Computed properties of Ag2HgGeTe3S (P1)

Ag2HgGeTe3S was derived from Ag2HgGeTe4 (I-4; itself a constructed crystal) by replacing 25% of the Te by S in an ordered pattern.

The geometry is from r2SCAN (VASP, 500 eV cutoff). Single-point runs followed with G0W0@r2SCAN (VASP).

Computing times, on virtual CPUs of a shared Intel Xeon server
Method | k-points | One run
r2SCAN (VASP) | 5×5×5 | not given
r2SCAN (GPAW) | 5×5×5 | 7.3 min on 8 CPUs
PBE0 (VASP) | 3×3×3 | not given
HSE06 (VASP) | 3×3×3 | not given
G0W0@r2SCAN (VASP) | 3×3×3 | not given
evGW@r2SCAN (VASP) | 2×2×2 | not given
One run is the wall time to compute the 8-atom cell from scratch, at fixed geometry with those k-points, plus any analysis of its bands, orbitals and charges, which differs between methods.

The G0W0@r2SCAN gap is rough, as its basis and k-mesh aren't fully converged. Spin-orbit coupling is left out of the properties listed below, though the crystal holds Hg and Te. The formation energy's elemental references include the S8 molecule.

The crystal is triclinic, P1 (No. 1), with a = 6.218 Å, b = 6.324 Å, c = 7.428 Å, α = 114.8°, β = 113.7°, γ = 90.2°. Its sites are Ge (0.249, 0.764, 0.487); Ag (0.077, 0.011, 0.046), (0.678, 0.230, 0.481); S (0.364, 0.842, 0.266); Te (0.103, 0.110, 0.727), (0.901, 0.387, 0.265), (0.624, 0.671, 0.747); Hg (0.503, 0.485, 0.981).

Property | r2SCAN | G0W0@r2SCAN
Band gap (eV) | 0.40 | 0.82
Formation energy (eV/atom) | −0.158 | n/a
Volume per atom (Å³) | 29.68 | n/a
Harmonic-mean electron mass (m_e) | 0.063 | n/a

In r2SCAN the gap is direct; the valence edge is mainly Te p and Ag d. evGW@r2SCAN tends to overestimate gaps. The self-consistent evGW@r2SCAN in the program VASP gives a band gap of 0.82 eV. PBE0 typically makes a semiconductor's gap 0.5 eV too wide. The hybrid PBE0 in the program VASP disagrees on the band gap, giving 1.46 eV. PBEsol in the program GPAW disagrees on the band gap, giving 0.00 eV.

At 0 K, the machine-learned potential PET-OMAD-S finds no imaginary vibration in a supercell of 64 atoms. Its r2SCAN energy of mixing from Ag2HgGeTe4 and Ag2HgGeS4 in the I-4 structure is +14 meV/atom.